Relaxed structures from a DFT study of Zr on Al's site paired with one Al vacancy in Al3Zr (I4/mmm)

They can include metastable forms and reference structures, such as a clean host or a free molecule. Learned potentials proposed many of the starting structures, and made any amorphous part.

A periodic cell (Al94Zr33), relaxed in r2SCAN:
127
Lattice="8.0032 -8.0032 0 -8.0032 -8.0032 0 0 0 -17.2244" pbc="T T T"
Al 0 -13.999 -17.22
Al -2.005 -11.999 -17.22
Al 2.005 -11.999 -17.22
Al 0 -10.002 -17.219
Al -2.001 -8.001 -17.221
Al 2.001 -8.001 -17.221
Zr 0 -15.995 -15.187
Zr 0 -11.995 -15.184
Zr -4.003 -7.997 -15.189
Zr 0 -8.003 -15.192
Zr 4.003 -7.997 -15.189
Zr -3.992 -3.995 -15.189
Zr 0 -3.992 -15.195
Zr 3.992 -3.995 -15.189
Al -2.001 -13.994 -15.037
Al 2.001 -13.994 -15.037
Al -6.006 -9.992 -15.048
Al -2 -10.003 -15.03
Al 2 -10.003 -15.03
Al 6.006 -9.992 -15.048
Al -1.996 -6.001 -15.048
Al 1.996 -6.001 -15.048
Al 0 -13.958 -12.9
Al -2.012 -11.999 -12.917
Al 2.012 -11.998 -12.917
Al -4.037 -9.987 -12.927
Al 0 -10.05 -12.862
Al 4.037 -9.987 -12.927
Al -6.011 -7.973 -12.919
Al -1.992 -8.006 -12.923
Al 1.992 -8.006 -12.923
Al 6.011 -7.973 -12.919
Al -3.992 -6 -12.924
Al 0 -6.014 -12.925
Al 3.992 -6 -12.924
Al -1.976 -4.002 -12.932
Al 1.977 -4.002 -12.932
Al 0 -1.976 -12.923
Al 0 -15.927 -10.78
Al -4.033 -7.973 -10.77
Al 4.033 -7.973 -10.77
Al -3.941 -4.018 -10.822
Al 0 -4.006 -10.79
Al 3.942 -4.018 -10.822
Zr -2.008 -13.951 -10.653
Zr 2.008 -13.951 -10.653
Zr -2.129 -9.998 -10.721
Zr 2.129 -9.998 -10.721
Al 0 -8.119 -10.73
Zr -1.972 -6.028 -10.672
Zr 1.972 -6.028 -10.672
Zr -1.971 -1.978 -10.665
Zr 1.971 -1.978 -10.665
Zr 0 -10.555 -8.786
Al 0 -13.815 -8.626
Al -2.323 -12.027 -8.621
Al 2.324 -12.027 -8.621
Al -4.053 -9.935 -8.618
Al 4.054 -9.935 -8.618
Al -1.928 -8.088 -8.634
Al 1.928 -8.088 -8.634
Al -6.05 -7.959 -8.624
Al 6.05 -7.959 -8.624
Al -3.96 -6.08 -8.625
Al 3.96 -6.08 -8.625
Al 0 -6.013 -8.625
Al -2.015 -4.011 -8.621
Al 2.016 -4.011 -8.621
Al 0 -2.008 -8.616
Zr -2.012 -13.986 -6.557
Zr 2.013 -13.986 -6.557
Al 0 -8.092 -6.564
Zr -1.976 -6.034 -6.572
Zr 1.976 -6.034 -6.572
Zr -1.978 -1.986 -6.569
Zr 1.979 -1.986 -6.569
Al 0 -15.974 -6.456
Zr -2.048 -10.039 -6.536
Zr 2.048 -10.039 -6.536
Al -4.009 -8.001 -6.461
Al 4.01 -8.001 -6.461
Al 0 -4.01 -6.46
Al -3.945 -4.018 -6.431
Al 3.945 -4.018 -6.431
Al 0 -11.992 -6.194
Al 0 -14.03 -4.279
Al -2.028 -12.007 -4.278
Al 2.029 -12.007 -4.278
Al -4.013 -10.001 -4.313
Al 0 -9.968 -4.273
Al 4.013 -10.001 -4.313
Al -5.996 -7.993 -4.309
Al -1.993 -8.008 -4.314
Al 1.993 -8.008 -4.314
Al 5.996 -7.992 -4.309
Al -3.99 -6.009 -4.306
Al 0 -6.021 -4.314
Al 3.991 -6.009 -4.306
Al -1.982 -4.007 -4.303
Al 1.983 -4.007 -4.303
Al 0 -1.988 -4.311
Al -6.003 -9.999 -2.173
Al -2 -10.001 -2.16
Al 2.001 -10.001 -2.16
Al 6.003 -9.999 -2.173
Al -6 -6.001 -2.161
Al -1.998 -6.002 -2.171
Al 1.998 -6.002 -2.171
Al 6 -6.001 -2.161
Zr 0 -16.002 -2.036
Zr 0 -12.003 -2.026
Zr -4.002 -8.001 -2.041
Zr 0 -8.003 -2.033
Zr 4.002 -8.001 -2.041
Zr -3.999 -3.998 -2.041
Zr 0 -3.997 -2.042
Zr 3.999 -3.998 -2.041
Al -4.002 -9.999 0.001
Al 4.003 -9.999 0.001
Al -6.001 -7.997 0.002
Al 6.001 -7.998 0.002
Al -3.997 -5.998 0.001
Al 0 -5.999 -0.001
Al 3.998 -5.998 0.001
Al -1.999 -3.997 -0.003
Al 1.999 -3.997 -0.003
Al 0 -1.994 -0.002

A periodic cell (Al94Zr33), relaxed in r2SCAN:
127
Lattice="8.0032 -8.0032 0 -8.0032 -8.0032 0 0 0 -17.2244" pbc="T T T"
Al 4.01 -10.005 -17.216
Al 6.02 -7.971 -17.219
Al -1.973 -4.019 -17.2
Al 2.004 -4.014 -17.214
Al 0.023 -2.001 -17.209
Zr 0.002 -16.002 -15.168
Zr -4.011 -7.993 -15.2
Zr -0.001 -8.005 -15.172
Zr 4.007 -8.002 -15.191
Zr -3.984 -3.994 -15.163
Zr 0.005 -4.003 -15.17
Zr 3.991 -3.996 -15.17
Al -1.993 -13.99 -15.077
Al 1.993 -13.985 -15.068
Zr -0.009 -11.985 -15.138
Al -6.005 -9.994 -15.06
Al -2.004 -10.002 -15.061
Al 1.999 -10.009 -15.066
Al -2 -6.004 -15.054
Al 2.002 -6.007 -15.057
Al -1.99 -1.995 -15.042
Al -0.006 -13.997 -12.916
Al -2.007 -11.998 -12.915
Al 2 -11.996 -12.913
Al -4.006 -9.996 -12.919
Al -0.005 -9.995 -12.915
Al 4.002 -10.002 -12.918
Al -6.003 -7.998 -12.923
Al -2.005 -7.999 -12.923
Al 1.998 -8.002 -12.923
Al 6.005 -7.998 -12.921
Al -4.002 -6 -12.921
Al -0.001 -6.003 -12.926
Al 3.999 -6 -12.922
Al -1.999 -3.999 -12.917
Al 1.998 -3.997 -12.923
Al 0.002 -1.994 -12.919
Al -0.001 -16.003 -10.792
Al -0.004 -12 -10.781
Al -4.004 -7.999 -10.787
Al -0.004 -8.002 -10.796
Al 3.997 -8.001 -10.799
Al -3.999 -3.999 -10.785
Al 0 -3.998 -10.787
Al 3.993 -3.998 -10.793
Zr 2 -14.002 -10.659
Zr -6.003 -9.996 -10.655
Zr -2.007 -9.997 -10.658
Zr 1.998 -10.002 -10.663
Zr 6.003 -10 -10.656
Zr 1.992 -6.002 -10.655
Zr 6 -5.999 -10.657
Zr -2.001 -6.004 -10.647
Al 0.003 -14.013 -8.625
Al -2.012 -12.005 -8.631
Al 2 -12.011 -8.625
Al -4.006 -9.999 -8.607
Al -0.006 -9.996 -8.63
Al 3.996 -10.006 -8.618
Al -6.001 -7.985 -8.601
Al -1.998 -8.003 -8.603
Al 1.987 -8.009 -8.613
Al 5.997 -7.999 -8.624
Al -4.01 -5.999 -8.603
Al -0.002 -6.006 -8.611
Al 3.988 -6.003 -8.624
Al -1.99 -4.001 -8.62
Al 1.99 -3.996 -8.616
Al 0.005 -1.987 -8.618
Al -0.018 -11.997 -6.595
Zr -6.012 -9.986 -6.565
Zr -2.033 -10.013 -6.574
Zr 2.022 -10.012 -6.577
Zr -1.991 -6 -6.574
Zr 1.984 -6.007 -6.585
Zr 5.97 -6.017 -6.596
Zr -1.984 -1.99 -6.598
Zr 2.002 -13.997 -6.519
Al 7.992 -7.995 -6.454
Al -3.957 -3.997 -6.515
Al 3.96 -4.012 -6.468
Al -4.004 -7.991 -6.42
Al 3.997 -8.003 -6.439
Al 0.003 -3.997 -6.437
Al -0.006 -8.045 -6.313
Al -0.138 -13.928 -4.413
Al 2.289 -11.912 -4.423
Al -2.236 -12.066 -4.348
Al -4.02 -9.981 -4.277
Al 4.095 -9.943 -4.296
Al 1.972 -8.069 -4.281
Al -6.036 -8.01 -4.283
Al -1.975 -8.041 -4.28
Al 5.999 -7.986 -4.31
Al 3.954 -6.053 -4.303
Al -3.929 -6.012 -4.282
Al 0.015 -6.008 -4.311
Al -1.97 -3.997 -4.329
Al 2.002 -4.008 -4.318
Al -0.001 -2 -4.313
Zr -0.023 -10.302 -4.179
Zr 1.784 -13.732 -2.374
Al -1.978 -6.016 -2.166
Al 2.021 -6.03 -2.173
Al 1.995 -1.999 -2.161
Al -1.843 -13.86 -2.122
Al 1.973 -10.155 -2.093
Al -1.994 -10.066 -2.057
Zr 7.958 -8.042 -2.058
Al -1.965 -1.991 -2.134
Zr -4.012 -7.997 -2.042
Zr 0.016 -8.021 -2.027
Zr 4.037 -8 -2.031
Zr -3.864 -3.958 -2.045
Zr 0.021 -4.016 -2.038
Zr 3.964 -4.023 -2.031
Al 0.016 -13.941 -0.017
Al -1.966 -12.001 -0.013
Al 1.988 -12.017 -0.003
Al -0.001 -10.077 -0.03
Al -4.015 -10.003 0
Al -2.003 -8.011 -0.001
Al 2.008 -8.037 0.001
Al -6.032 -7.92 -0.043
Al -4.058 -5.969 -0.039
Al 0.016 -6.025 0.001
Al 4.02 -5.995 0.002

A periodic cell (Al94Zr33), relaxed in r2SCAN:
127
Lattice="8.0032 -8.0032 0 -8.0032 -8.0032 0 0 0 -17.2244" pbc="T T T"
Zr 0 -12.014 -15.201
Zr -4.004 -8.011 -15.188
Zr 0 -8.009 -15.206
Zr 4.004 -8.011 -15.188
Zr -3.999 -4.008 -15.187
Zr 0 -4.008 -15.193
Zr 4 -4.008 -15.187
Zr 0 -0.007 -15.192
Al -2 -10.012 -15.059
Al 2 -10.012 -15.059
Al -2.001 -6.007 -15.061
Al 2.001 -6.007 -15.061
Al -6.002 -6.009 -15.049
Al 6.003 -6.009 -15.049
Al -1.999 -2.009 -15.045
Al 1.999 -2.009 -15.045
Al 0 -10.042 -12.968
Al -2.029 -7.997 -12.952
Al 2.03 -7.997 -12.952
Al 0 -13.999 -12.922
Al -1.994 -12.012 -12.923
Al 1.995 -12.012 -12.923
Al -4.02 -10.015 -12.921
Al 4.021 -10.015 -12.921
Al -6.018 -8.003 -12.926
Al 6.018 -8.003 -12.925
Al -4.006 -6.004 -12.919
Al 0 -5.984 -12.936
Al 4.006 -6.004 -12.919
Al -2.003 -4.023 -12.912
Al 2.003 -4.023 -12.912
Al 0 -2.018 -12.914
Al 0 -8.018 -11.028
Al 0 -16 -10.782
Al -4.048 -7.988 -10.778
Al 4.049 -7.988 -10.777
Al -3.981 -4.017 -10.757
Al 3.982 -4.017 -10.757
Zr -1.987 -13.99 -10.668
Zr 1.987 -13.991 -10.668
Al 0 -11.944 -10.694
Zr -2.063 -9.99 -10.729
Zr 2.064 -9.99 -10.729
Zr -2.014 -6.028 -10.681
Zr 2.014 -6.028 -10.681
Al 0 -4.041 -10.739
Zr -1.981 -2.011 -10.658
Zr 1.981 -2.011 -10.658
Al 0 -13.993 -8.613
Al -1.955 -11.948 -8.613
Al 1.955 -11.948 -8.613
Al -4.032 -10.055 -8.613
Al 4.032 -10.054 -8.613
Zr 0 -9.642 -8.613
Al -5.983 -7.992 -8.613
Al -2.238 -7.973 -8.613
Al 2.239 -7.973 -8.613
Al 5.983 -7.992 -8.613
Al -4.004 -5.946 -8.613
Al 4.005 -5.945 -8.613
Al -1.929 -4.059 -8.613
Al 1.929 -4.059 -8.613
Al 0 -1.974 -8.613
Zr -1.987 -13.99 -6.558
Zr 1.987 -13.991 -6.558
Zr -1.981 -2.011 -6.567
Zr 1.981 -2.011 -6.567
Al 0 -11.945 -6.532
Zr -2.063 -9.99 -6.497
Zr 2.064 -9.99 -6.497
Zr -2.014 -6.029 -6.545
Zr 2.014 -6.028 -6.545
Al -3.981 -4.017 -6.469
Al 0 -4.042 -6.486
Al 3.982 -4.017 -6.469
Al 0 -16 -6.443
Al -4.048 -7.988 -6.448
Al 4.049 -7.988 -6.448
Al 0 -8.018 -6.198
Al 0 -13.999 -4.304
Al -1.994 -12.012 -4.302
Al 1.994 -12.012 -4.302
Al -4.02 -10.015 -4.305
Al 0 -10.042 -4.257
Al 4.021 -10.015 -4.305
Al -6.018 -8.003 -4.3
Al -2.029 -7.997 -4.274
Al 2.03 -7.997 -4.274
Al 6.018 -8.003 -4.3
Al -4.006 -6.004 -4.306
Al 0 -5.984 -4.29
Al 4.006 -6.004 -4.306
Al -2.003 -4.023 -4.314
Al 2.003 -4.023 -4.314
Al 0 -2.018 -4.312
Al -2 -10.012 -2.166
Al 2 -10.012 -2.166
Al -6.002 -6.009 -2.176
Al -2.001 -6.007 -2.164
Al 2.001 -6.007 -2.164
Al 6.003 -6.009 -2.176
Al -1.999 -2.009 -2.18
Al 1.999 -2.009 -2.18
Zr 0 -12.014 -2.024
Zr -4.004 -8.011 -2.037
Zr 0 -8.009 -2.019
Zr 4.004 -8.011 -2.037
Zr -3.999 -4.008 -2.039
Zr 0 -4.008 -2.033
Zr 4 -4.008 -2.039
Zr 0 -0.007 -2.034
Al 0 -14.016 -0.001
Al -2.004 -12.015 -0.001
Al 2.004 -12.015 -0.001
Al -4.006 -10.01 -0.001
Al 0 -10.011 -0.001
Al 4.007 -10.01 -0.001
Al -6.003 -8.009 -0.001
Al -2.004 -8.011 -0.001
Al 2.004 -8.011 -0.001
Al 6.003 -8.009 -0.001
Al -4.006 -6.009 -0.001
Al 0 -6.007 -0.001
Al 4.007 -6.009 -0.001
Al -2.002 -4.005 -0.001
Al 2.002 -4.005 -0.001
Al 0 -2.008 -0.001

A periodic cell (Al94Zr33), relaxed in r2SCAN:
127
Lattice="8.0032 -8.0032 0 -8.0032 -8.0032 0 0 0 -17.2244" pbc="T T T"
Al -1.994 -12.009 -17.206
Al -4.011 -9.989 -17.21
Al 0.022 -10.002 -17.178
Al -2.003 -7.972 -17.189
Al 2.036 -8.001 -17.19
Al 0.013 -5.979 -17.19
Al 4.018 -5.995 -17.221
Zr -3.995 -11.999 -15.179
Zr 0.008 -12.005 -15.172
Zr -7.998 -8 -15.181
Zr -4.003 -7.995 -15.173
Zr 0.007 -7.997 -15.164
Zr 4.012 -8.004 -15.178
Zr -3.999 -3.999 -15.184
Zr 0.008 -3.994 -15.176
Al -1.994 -14.006 -15.051
Al -1.995 -9.997 -15.052
Al -6.001 -5.999 -15.065
Al -1.995 -2.001 -15.072
Al -6.001 -9.998 -15.047
Al 2.009 -10.003 -15.033
Al -1.998 -5.993 -15.041
Al 2.009 -5.999 -15.045
Al 0.002 -14.01 -12.923
Al -2.001 -12.007 -12.922
Al 2.003 -12.007 -12.919
Al -4 -10.007 -12.92
Al 0.001 -10.005 -12.919
Al 4.006 -10.007 -12.915
Al -6.006 -8.002 -12.919
Al -2.001 -8.004 -12.919
Al 2.003 -8.004 -12.915
Al 6.007 -8.008 -12.919
Al -4.005 -5.999 -12.919
Al 0.003 -6.004 -12.918
Al 4.004 -6.005 -12.919
Al -2.002 -3.998 -12.919
Al 2.001 -4.002 -12.919
Al -0.001 -2 -12.919
Al -0.001 -12.013 -10.805
Al -4.011 -8.006 -10.797
Al -0.007 -8.01 -10.786
Al 4.002 -8.01 -10.787
Al -4.005 -4.004 -10.773
Al -0.007 -4.004 -10.791
Al 3.997 -4.01 -10.793
Al 0 -0.006 -10.766
Zr -2.007 -10.011 -10.674
Zr 2.001 -10.012 -10.665
Zr -6.005 -6.005 -10.653
Zr -2.009 -6.001 -10.665
Zr 1.994 -6.009 -10.659
Zr 6.002 -6.013 -10.66
Zr -2.004 -2.006 -10.657
Zr 1.993 -2.009 -10.662
Al -0.003 -10.027 -8.66
Al 0.002 -14.017 -8.61
Al -2.003 -12.04 -8.648
Al 1.987 -12.006 -8.602
Al -4.026 -10.017 -8.648
Al 3.992 -10.007 -8.602
Al -6.001 -8.011 -8.608
Al -2.033 -8.002 -8.649
Al 2.005 -8.01 -8.632
Al 6.002 -8.015 -8.612
Al -4.007 -6.003 -8.605
Al -0.015 -5.993 -8.628
Al 3.994 -6.019 -8.617
Al -2.006 -4.003 -8.611
Al 1.994 -4.014 -8.612
Al -0.003 -2.01 -8.61
Zr -2.061 -10.076 -6.704
Al -0.035 -8.006 -6.676
Zr 1.988 -14.008 -6.572
Zr 1.982 -9.98 -6.569
Zr -2.011 -6.002 -6.577
Zr 2.001 -6.01 -6.587
Zr 6.001 -6.023 -6.584
Zr -1.997 -2.015 -6.567
Zr 2.008 -2.012 -6.573
Al 3.986 -12.005 -6.422
Al -3.982 -8.016 -6.382
Al 4.003 -8.009 -6.431
Al 0.002 -4.021 -6.417
Al 3.976 -4.042 -6.441
Al 0.006 -0.013 -6.444
Al -0.023 -11.972 -6.332
Al 0.005 -14.027 -4.312
Al -2.007 -12.028 -4.322
Al 1.932 -11.936 -4.307
Al -3.867 -9.971 -4.315
Al 4.023 -10.009 -4.301
Zr -0.499 -9.506 -4.307
Al -5.964 -8.018 -4.308
Al 2.024 -7.997 -4.292
Al 6.013 -8.014 -4.307
Al -0.033 -6.137 -4.299
Al -4.007 -5.998 -4.307
Al 4.006 -6.007 -4.307
Al -1.987 -4.04 -4.306
Al 2.015 -4.017 -4.307
Al 0.013 -2.014 -4.307
Al 1.968 -9.982 -2.281
Al -1.995 -14.007 -2.182
Al 2.001 -13.99 -2.191
Al -5.984 -10.006 -2.196
Al -1.988 -6.023 -2.233
Al 2.041 -5.977 -2.172
Al -1.988 -2.007 -2.169
Zr -3.994 -12.006 -2.026
Zr -0.024 -11.986 -2.044
Zr 4.003 -11.992 -2.042
Zr -7.989 -8.008 -2.047
Zr -4.003 -7.993 -2.037
Zr 4.022 -8.002 -2.03
Zr 0.011 -4.01 -2.041
Al -1.999 -9.969 -1.937
Zr 0.072 -7.944 -1.91
Al 0.003 -13.997 -0.012
Al 2.002 -11.992 -0.011
Al 4.013 -10.007 -0.004
Al -6.002 -7.999 -0.002
Al 6.014 -8.003 -0.001
Al -4.001 -5.997 -0.008
Al -1.993 -4.003 -0.006
Al 2.013 -3.995 -0.001
Al 0.009 -1.998 -0.004

A periodic cell (Al94Zr33), relaxed in r2SCAN:
127
Lattice="8.0032 -8.0032 0 -8.0032 -8.0032 0 0 0 -17.2244" pbc="T T T"
Al 2.007 -8.014 -17.214
Al -0.011 -5.996 -17.214
Al 4.013 -6.008 -17.214
Al 1.995 -3.99 -17.214
Zr 0.005 -12.009 -15.177
Zr -8.002 -8.002 -15.171
Zr -4.007 -7.997 -15.177
Zr 0.001 -8.002 -15.181
Zr 4.003 -8.004 -15.177
Zr -4.002 -4.002 -15.171
Zr -0.001 -4 -15.177
Zr 4.001 -4.002 -15.181
Al -1.998 -14.003 -15.071
Al -6 -10.001 -15.071
Al -2.001 -10.004 -15.101
Al 1.999 -10.006 -15.071
Al -2.003 -6.004 -15.071
Al -2.001 -2 -15.068
Al -6.002 -6.002 -15.005
Al 2.001 -6.002 -15.043
Al -0.005 -14.003 -12.911
Al -2 -12.005 -12.923
Al 1.998 -11.999 -12.911
Al -4.002 -10.003 -12.923
Al 0.001 -10.004 -12.923
Al 4.002 -10.004 -12.918
Al -6 -8.008 -12.911
Al -2.001 -8.002 -12.923
Al 1.999 -8.005 -12.918
Al 6.003 -8.003 -12.918
Al -3.996 -6.005 -12.911
Al -0.002 -6.004 -12.917
Al 4.004 -6 -12.917
Al -2.001 -4.001 -12.918
Al 2.003 -3.999 -12.917
Al 0 -2 -12.918
Al -4.001 -12.004 -10.78
Al -0.001 -12.003 -10.775
Al -4 -8.004 -10.775
Al -0.001 -8.003 -10.78
Al 4.002 -8.003 -10.786
Al -4.001 -4.001 -10.782
Al 0 -4.001 -10.786
Al 0 0 -10.782
Zr -2 -14.003 -10.651
Zr -6 -10.003 -10.651
Zr -2.001 -10.004 -10.659
Zr 1.999 -10.004 -10.651
Zr -2.001 -6.003 -10.651
Zr 2.001 -6.002 -10.653
Zr -2.001 -2 -10.656
Zr -6.002 -6.002 -10.647
Al -0.002 -14.003 -8.612
Al -1.999 -11.994 -8.602
Al 1.999 -12.002 -8.612
Al -3.991 -10.002 -8.602
Al -0.01 -10.005 -8.602
Al 4.002 -10.004 -8.613
Al -6 -8.005 -8.612
Al -2.002 -8.013 -8.602
Al 1.999 -8.005 -8.616
Al 6.003 -8.003 -8.614
Al -3.999 -6.004 -8.612
Al -0.002 -6.004 -8.616
Al 4.004 -6 -8.616
Al -2.001 -4 -8.613
Al 2.003 -3.999 -8.616
Al 0 -2 -8.613
Zr 2.001 -10.002 -6.569
Zr -6.002 -6.002 -6.585
Zr -1.999 -6.002 -6.569
Zr 2.001 -6.002 -6.591
Zr 6.001 -6.002 -6.569
Zr -2.001 -2 -6.579
Zr 2.001 -2.002 -6.569
Zr -2.001 -10.004 -6.505
Al 0.007 -7.996 -6.45
Al 3.995 -4.008 -6.45
Al 0.009 -12.014 -6.442
Al -4.011 -7.993 -6.442
Al 4.003 -8.004 -6.428
Al -4.001 -4 -6.425
Al -0.002 -3.999 -6.428
Al 0 0 -6.425
Al 0.018 -14.032 -4.298
Al -2 -12.087 -4.325
Al 2.028 -12.021 -4.298
Al -4.084 -10.003 -4.325
Al 0.083 -10.004 -4.325
Al 4.01 -10.002 -4.301
Al -6.029 -7.986 -4.298
Al 2.02 -7.991 -4.314
Al 6.001 -8.011 -4.301
Al -2.002 -7.92 -4.325
Al -4.019 -5.975 -4.298
Al 0.012 -5.983 -4.314
Al 3.99 -6.021 -4.314
Al -1.999 -3.993 -4.301
Al 1.982 -4.013 -4.314
Al -0.008 -2.002 -4.301
Zr -2.001 -10.004 -2.34
Al -1.979 -14.011 -2.156
Al -6.008 -9.982 -2.155
Al 2.007 -10.025 -2.156
Al -2.022 -5.996 -2.155
Zr 0.08 -12.084 -2.053
Zr -4.081 -7.923 -2.053
Zr 0.069 -7.934 -2.059
Al 2.001 -6.002 -2.146
Zr 3.933 -4.07 -2.059
Al -2.001 -2 -2.147
Zr 4.006 -8.007 -2.043
Zr -3.987 -3.987 -2.04
Zr -0.004 -3.997 -2.043
Zr -0.014 -0.014 -2.04
Al 0.012 -14.018 -0.002
Al -1.991 -11.977 -0.044
Al 2.013 -12.017 -0.001
Al -3.974 -9.994 -0.044
Al -0.027 -10.013 -0.044
Al 4.016 -10.009 -0.001
Al -6.014 -7.991 -0.001
Al -2.011 -8.03 -0.044
Al 6.008 -8.017 -0.001
Al -4.014 -5.99 -0.001
Al -2.006 -3.987 -0.001
Al -0.014 -1.995 -0.001

A periodic cell (Al94Zr33), relaxed in r2SCAN:
127
Lattice="8.0032 -8.0032 0 -8.0032 -8.0032 0 0 0 -17.2244" pbc="T T T"
Zr -0.001 -12.015 -15.198
Zr -4.012 -8.004 -15.198
Zr -0.003 -8.007 -15.194
Zr 4 -8.008 -15.184
Zr -4.004 -4.004 -15.182
Zr -0.005 -4.003 -15.184
Zr 3.99 -4.013 -15.191
Zr -0.004 -0.005 -15.183
Al -2.013 -10.016 -15.078
Al 2.001 -10.014 -15.073
Al -2.011 -6.003 -15.073
Al 1.997 -6.006 -15.067
Al -6.005 -6.005 -15.045
Al 5.998 -6.007 -15.049
Al -2.004 -2.005 -15.046
Al 1.996 -2.005 -15.049
Al -0.005 -10.088 -12.988
Al -2.084 -8.008 -12.988
Al 2.061 -8.018 -12.956
Al -0.015 -5.942 -12.956
Al 0.003 -14.001 -12.911
Al -2.022 -12.022 -12.936
Al 2.011 -12.007 -12.911
Al -4.018 -10.025 -12.936
Al 4.002 -10.011 -12.903
Al -5.997 -8 -12.911
Al 6.006 -7.999 -12.916
Al -4.004 -5.993 -12.911
Al 3.996 -5.999 -12.909
Al -2.008 -4.002 -12.903
Al 2.004 -4.008 -12.909
Al 0.005 -1.997 -12.916
Al -0.022 -8.026 -11.261
Al 0.002 -11.977 -10.754
Zr -2.03 -10.033 -10.802
Al -7.999 -7.999 -10.778
Al -3.973 -8.001 -10.754
Al 4.01 -8.003 -10.765
Al -4 -4 -10.757
Al 0 -3.994 -10.765
Zr 1.971 -9.971 -10.655
Zr -1.968 -6.032 -10.655
Al 3.989 -4.015 -10.743
Zr -1.995 -1.995 -10.66
Zr -1.991 -13.988 -10.649
Zr -5.984 -9.995 -10.649
Zr -5.999 -5.999 -10.646
Zr 1.97 -6.033 -10.649
Al 0.001 -14.008 -8.613
Al 1.975 -11.969 -8.613
Al -1.918 -11.88 -8.613
Al 3.993 -10.027 -8.613
Al -3.877 -9.921 -8.613
Zr -0.613 -8.616 -8.613
Al -6.005 -8.003 -8.613
Al 2.158 -8.013 -8.613
Al 5.991 -7.999 -8.613
Al -3.966 -6.029 -8.613
Al 4.015 -5.973 -8.613
Al -0.01 -5.846 -8.613
Al -2.023 -4.01 -8.613
Al 2.03 -3.989 -8.613
Al 0.004 -2.012 -8.613
Zr -1.991 -13.988 -6.576
Zr -5.984 -9.995 -6.576
Zr 1.971 -9.971 -6.571
Zr -5.999 -5.999 -6.579
Zr -1.968 -6.032 -6.571
Zr 1.97 -6.033 -6.576
Zr -1.995 -1.995 -6.565
Al 0.002 -11.977 -6.472
Al -3.973 -8.001 -6.472
Al 4.01 -8.003 -6.461
Al -4 -4 -6.469
Al 0 -3.994 -6.461
Al 3.989 -4.015 -6.482
Zr -2.03 -10.033 -6.424
Al -7.999 -8 -6.448
Al -0.022 -8.026 -5.965
Al 0.003 -14.001 -4.315
Al -2.022 -12.022 -4.29
Al 2.011 -12.007 -4.315
Al -4.018 -10.025 -4.29
Al 4.002 -10.011 -4.322
Al -5.997 -8 -4.315
Al 2.061 -8.018 -4.269
Al 6.006 -7.999 -4.31
Al -4.004 -5.993 -4.315
Al 3.996 -5.999 -4.317
Al -0.015 -5.942 -4.269
Al -2.008 -4.002 -4.322
Al 2.004 -4.008 -4.317
Al 0.005 -1.997 -4.31
Al -0.005 -10.088 -4.238
Al -2.084 -8.008 -4.238
Al 2.001 -10.014 -2.153
Al -6.005 -6.005 -2.181
Al -2.011 -6.003 -2.153
Al 1.997 -6.006 -2.159
Al 5.998 -6.007 -2.177
Al -2.004 -2.005 -2.179
Al 1.996 -2.005 -2.177
Al -2.013 -10.016 -2.148
Zr -0.001 -12.015 -2.027
Zr -4.012 -8.004 -2.027
Zr -0.003 -8.007 -2.031
Zr 4 -8.008 -2.042
Zr -4.004 -4.005 -2.044
Zr -0.005 -4.004 -2.042
Zr 3.99 -4.013 -2.035
Zr -0.004 -0.005 -2.043
Al -0.005 -14.015 -0.001
Al -2.01 -12.017 -0.001
Al 2.002 -12.011 -0.001
Al -4.014 -10.013 -0.001
Al -0.004 -10.008 -0.001
Al 4.004 -10.009 -0.001
Al -6.012 -8.008 -0.001
Al -2.005 -8.008 -0.001
Al 1.997 -8.008 -0.001
Al 6 -8.011 -0.001
Al -4.008 -6.001 -0.001
Al -0.005 -6.007 -0.001
Al 3.998 -6.011 -0.001
Al -2.006 -4 -0.001
Al 1.992 -4.005 -0.001
Al -0.007 -2.003 -0.001
